Relaxed structures: Ni3Sn2 with Zn on 1 of 12 Ni sites and In on 2 of 8 Sn sites

The cell and atoms relaxed within their starting symmetry. The learned potential PET-MAD chose the sites of any additives.

The crystal (In2Ni11Sn6Zn), relaxed in r2SCAN:
20
Lattice="5.139 -0.005 -0.0221 -0.0069 7.1925 -0.0278 -0.0346 -0.0317 8.1784" pbc="T T T"
Sn 1.225 6.797 0.693
Ni 0.044 1.896 0.986
Ni 2.553 1.884 0.981
Ni 1.349 4.314 1.049
Sn 3.918 4.218 1.065
Ni 1.323 0.565 3.049
Sn 3.894 0.858 2.962
Zn 2.521 5.538 2.996
Ni 5.108 5.498 3.011
In 1.208 3.072 3.273
In 3.889 3.984 4.904
Ni 3.753 6.5 5.025
Ni 5.099 1.623 5.13
Ni 2.555 1.657 5.123
Sn 1.182 6.507 5.275
Sn 1.26 2.912 7.011
Ni 3.826 2.839 7.121
Ni 5.068 5.25 7.13
Ni 2.549 5.261 7.136
Sn 3.792 0.38 7.342
